Crystal record: Pt2AgB (Cmmm)

Pt2AgB was modelled from Pt2PdB (Imma; itself a constructed crystal) by replacing Pd by Ag.

We optimised the atoms and lattice with plane-wave r2SCAN in our DFT code, keeping the symmetry. For comparison we relaxed it with the hybrid HSE06 (our DFT code), PBEsol (our DFT code) and the machine-learned potential PET-MAD-S 1.6.

Computing times, on virtual CPUs of a shared AMD EPYC server
Method | k-points | One run
r2SCAN (our DFT code) | 9×9×9 | 99 s on 1 CPU
r2SCAN (GPAW) | 9×9×9 | not given
PBEsol (our DFT code) | 9×9×9 | 62 s on 1 CPU
MS-PBEl (VASP) | 9×9×9 | not given
r2SCAN+SOC (our DFT code) | 9×9×9 | 94 s on 2 CPUs
HSE06 (our DFT code) | 7×7×7 | 53 s on 6 CPUs
HSE12s (our DFT code) | 7×7×7 | 70 s on 6 CPUs
PET-MAD-S 1.6 | n/a | under 1 s on 1 CPU
One run is the wall time to compute the 8-atom cell from scratch, at fixed geometry with those k-points, plus any analysis of its bands, orbitals and charges, which differs between methods.

An atom moved by 0.8 Å as the cell relaxed, so its bonds may not be those that it was built with. A machine-learned potential finds that this structure, once disturbed, distorts and gains at least 23 meV per atom. HSE06 tends to make a metal's bands too wide and its moments too large, so a GGA is often nearer to measurement. The density of states is a broadened average over interpolated bands, and can be 20% or more from the value at the Fermi level itself.

data_Pt2AgB
_symmetry_space_group_name_H-M 'Cmmm'
_symmetry_Int_Tables_number 65
_cell_length_a 4.853
_cell_length_b 8.121
_cell_length_c 2.987
_cell_angle_alpha 90
_cell_angle_beta 90
_cell_angle_gamma 90
loop_
_atom_site_label
_atom_site_fract_x
_atom_site_fract_y
_atom_site_fract_z
B1 0 0.5 0
Ag1 0 0 0
Pt1 0 0.3261 0.5

At 0 K, PBEsol finds it unstable, with imaginary vibration at the zone centre (down to 27i cm⁻¹).

Property | Method and value
Formation energy (eV/atom) | r2SCAN gives −0.070, HSE06 gives −0.123, PBEsol gives −0.027, PET-MAD-S 1.6 gives −0.076
Volume per atom (Å³) | r2SCAN gives 14.72, HSE06 gives 14.66, PBEsol gives 14.34, PET-MAD-S 1.6 gives 14.80
Density of states within 0.4 eV of E_F (states/eV per atom) | r2SCAN gives 0.33, HSE06 gives 0.26, PBEsol gives 0.35

It has no band gap in r2SCAN. It has none in HSE06 or HSE12s either.